Relaxed structures: Fm-3m KCl(100) on I41/amd CaCrO4(110)

5 cells of KCl(100) on 3 of CaCrO4(110), with [001] along [001]; the film is strained by +0.2% and −1.9% in the plane and +0.4% along its normal. The learned potential PET-MAD placed the film on the substrate, for up to three pairs of terminations. DFT then relaxed up to 6 Å on each side of the interface, with the rest of the substrate held and the rest of the film rigid, and the same atoms of each slab alone.

The interface (24 Ca, 30 Cl, 24 Cr, 30 K and 96 O atoms), relaxed in r2SCAN+rVV10:
204
Lattice="3.2694 5.3339 0 -14.6879 5.3339 0 0 0 51.2" pbc="T T F"
O -1.219 1.315 6.721
O -7.476 4.009 6.711
O -1.49 4.009 6.711
O -9.921 6.648 6.721
O -3.935 6.649 6.721
O -10.192 9.343 6.711
Cr -1.36 2.664 7.613
Cr -10.062 7.998 7.613
Cr -4.076 7.998 7.613
Ca -11.699 5.333 7.789
Ca -5.714 5.333 7.789
Ca 0.272 5.333 7.789
O -2.719 2.35 8.524
O -5.999 2.98 8.539
O -0.013 2.98 8.539
O -11.421 7.684 8.524
O -5.435 7.684 8.524
O -8.715 8.314 8.539
O -10.021 4.981 9.317
O -4.035 4.981 9.317
O 1.951 4.981 9.317
O -13.379 5.69 9.308
O -7.394 5.69 9.308
O -1.408 5.69 9.308
Ca -4.352 2.667 10.188
Ca 1.634 2.667 10.188
Cr -8.703 5.334 10.227
Cr -2.718 5.334 10.227
Cr 3.268 5.334 10.227
Ca -7.069 8.001 10.188
O -0.249 1.328 11.144
O -8.447 4.003 11.14
O -2.462 4.003 11.14
O -8.951 6.662 11.144
O -2.965 6.662 11.144
O -11.164 9.337 11.14
O -3.255 1.326 11.829
O -5.447 4.006 11.832
O 0.539 4.006 11.832
O -11.957 6.66 11.829
O -5.971 6.66 11.829
O -8.163 9.34 11.832
Ca -7.344 2.667 12.753
Ca -1.358 2.667 12.753
Cr -11.695 5.334 12.753
Cr -5.709 5.334 12.753
Cr 0.276 5.334 12.753
Ca -10.06 8.001 12.753
O -13.012 4.957 13.679
O -7.026 4.957 13.679
O -1.04 4.957 13.679
O -10.378 5.711 13.679
O -4.392 5.711 13.679
O 1.593 5.711 13.679
O -5.668 2.29 14.379
O 0.318 2.29 14.379
O -3.034 3.044 14.379
O -8.384 7.624 14.379
O -11.736 8.378 14.379
O -5.75 8.378 14.379
Ca 0 0 15.305
Cr -4.351 2.667 15.305
Cr 1.635 2.667 15.305
Ca -8.702 5.334 15.305
Ca -2.716 5.334 15.305
Cr -7.067 8.001 15.305
O -10.599 4.011 16.231
O -4.613 4.011 16.231
O 1.373 4.011 16.231
O -12.791 6.656 16.231
O -6.806 6.656 16.231
O -0.82 6.656 16.231
O -1.096 1.322 16.93
O -7.606 4.011 16.93
O -1.62 4.011 16.93
O -9.798 6.656 16.93
O -3.813 6.656 16.93
O -10.322 9.345 16.93
Cr -7.344 2.667 17.856
Cr -1.358 2.667 17.856
Ca -11.695 5.334 17.856
Ca -5.709 5.334 17.856
Ca 0.276 5.334 17.856
Cr -10.06 8.001 17.856
O -2.675 2.29 18.782
O -6.027 3.044 18.782
O -0.041 3.044 18.782
O -11.377 7.624 18.782
O -5.391 7.624 18.782
O -8.743 8.378 18.782
O -10.019 4.957 19.482
O -4.033 4.957 19.482
O 1.952 4.957 19.482
O -13.371 5.711 19.482
O -7.385 5.711 19.482
O -1.399 5.711 19.482
Cr 0 0 20.408
Ca -4.351 2.667 20.408
Ca 1.635 2.667 20.408
Cr -8.702 5.334 20.408
Cr -2.716 5.334 20.408
Ca -7.067 8.001 20.408
O -0.261 1.323 21.343
O -8.45 4.006 21.33
O -2.459 4.012 21.347
O -8.961 6.67 21.312
O -2.984 6.669 21.315
O -11.151 9.332 21.31
O -5.516 4.012 21.993
O -11.926 6.659 21.976
O -6.029 6.67 22.045
O -8.138 9.337 21.998
O -3.252 1.335 22.1
O 0.556 4.012 22.074
Cr -11.663 5.341 22.904
Cr -5.757 5.326 22.938
Ca -10.022 8.009 22.894
Ca -4.112 7.994 22.931
Ca -1.353 2.655 23.024
Cr 0.292 5.33 23.006
O -12.969 4.975 23.822
O -10.362 5.715 23.826
O -4.409 5.683 23.81
O -1.021 4.933 23.922
O -7.034 4.956 23.894
O 1.597 5.697 23.926
O -11.71 8.465 24.388
O -5.66 2.248 24.462
O -8.388 7.582 24.51
O -5.705 8.341 24.609
O 0.302 2.313 24.679
O -3.002 2.947 24.803
Ca -2.78 5.307 25.342
Cr -12.938 8.044 25.41
Cr -7.078 7.954 25.449
Cr -4.476 2.672 25.533
Ca -14.513 5.325 25.474
Ca -8.816 5.37 25.505
O -12.548 6.707 26.236
O -10.636 3.966 26.317
O -4.803 4.082 26.258
O 1.659 3.985 26.415
O -6.902 6.64 26.389
O -1.212 6.735 26.576
Cl -9.409 6.248 28.322
Cl -13.923 5.056 28.416
K -6.407 5.035 28.62
K -12.232 7.755 28.713
K -1.826 1.39 28.817
Cl -4.864 7.764 28.801
K -7.785 8.92 28.821
Cl -0.137 4.023 29.015
K -2.282 6.181 29.11
Cl -3.887 3.516 29.165
Cl -6.739 4.889 31.911
K -13.734 5.205 31.888
K -9.396 6.308 31.872
K -5.079 7.534 31.915
Cl -12.032 7.835 31.883
Cl -7.813 9.01 31.915
Cl -1.619 1.443 31.977
K 0.005 4.123 32.007
K -4.112 3.282 32.088
Cl -2.473 5.953 32.109
K -1.573 1.549 35.093
Cl -4.184 3.149 35.093
Cl 0.061 4.216 35.093
K -6.795 4.75 35.093
Cl -13.651 5.283 35.093
K -2.549 5.816 35.093
Cl -9.405 6.35 35.093
Cl -5.16 7.416 35.093
K -12.016 7.95 35.093
K -7.771 9.017 35.093
Cl -1.573 1.549 38.227
K -4.184 3.149 38.227
K 0.061 4.216 38.227
Cl -6.795 4.75 38.227
K -13.651 5.283 38.227
Cl -2.549 5.816 38.227
K -9.405 6.35 38.227
K -5.16 7.416 38.227
Cl -12.016 7.95 38.227
Cl -7.771 9.017 38.227
K -1.562 1.556 41.362
Cl -4.188 3.146 41.361
Cl 0.057 4.213 41.361
K -6.783 4.756 41.362
Cl -13.655 5.279 41.361
K -2.538 5.823 41.362
Cl -9.409 6.346 41.361
Cl -5.164 7.413 41.361
K -12.005 7.957 41.362
K -7.759 9.024 41.362
Cl -1.574 1.545 44.49
K -4.184 3.148 44.474
K 0.062 4.215 44.474
Cl -6.795 4.745 44.49
K -13.65 5.281 44.474
Cl -2.55 5.812 44.49
K -9.405 6.348 44.474
K -5.16 7.415 44.474
Cl -12.017 7.946 44.49
Cl -7.771 9.013 44.49

The strained slab of Fm-3m KCl(100) alone (30 Cl and 30 K atoms), relaxed in r2SCAN+rVV10:
60
Lattice="3.2694 5.3339 0 -14.6879 5.3339 0 0 0 28.8" pbc="T T F"
K -1.582 1.54 6.597
Cl -4.191 3.14 6.575
Cl 0.052 4.205 6.575
K -6.806 4.731 6.604
Cl -13.661 5.273 6.579
K -2.552 5.809 6.598
Cl -9.415 6.338 6.579
Cl -5.17 7.402 6.579
K -12.023 7.944 6.607
K -7.777 9.008 6.604
Cl -1.584 1.535 9.698
K -4.194 3.135 9.696
K 0.052 4.201 9.697
Cl -6.807 4.732 9.701
K -13.658 5.272 9.702
Cl -2.561 5.8 9.698
K -9.414 6.335 9.703
K -5.17 7.399 9.696
Cl -12.025 7.938 9.703
Cl -7.782 9.003 9.703
K -1.584 1.538 12.828
Cl -4.195 3.138 12.828
Cl 0.051 4.205 12.828
K -6.805 4.739 12.828
Cl -13.661 5.272 12.828
K -2.56 5.805 12.828
Cl -9.416 6.339 12.828
Cl -5.171 7.405 12.828
K -12.027 7.939 12.828
K -7.781 9.006 12.828
Cl -1.584 1.538 15.962
K -4.195 3.138 15.962
K 0.051 4.205 15.962
Cl -6.805 4.739 15.962
K -13.661 5.272 15.962
Cl -2.56 5.805 15.962
K -9.416 6.339 15.962
K -5.171 7.405 15.962
Cl -12.027 7.939 15.962
Cl -7.781 9.006 15.962
K -1.573 1.545 19.097
Cl -4.199 3.135 19.096
Cl 0.047 4.202 19.096
K -6.794 4.746 19.097
Cl -13.665 5.269 19.096
K -2.549 5.812 19.097
Cl -9.42 6.335 19.096
Cl -5.175 7.402 19.096
K -12.015 7.946 19.097
K -7.77 9.013 19.097
Cl -1.585 1.534 22.225
K -4.194 3.137 22.209
K 0.051 4.204 22.209
Cl -6.806 4.735 22.225
K -13.661 5.271 22.209
Cl -2.561 5.801 22.225
K -9.415 6.337 22.209
K -5.17 7.404 22.209
Cl -12.027 7.935 22.225
Cl -7.782 9.002 22.225
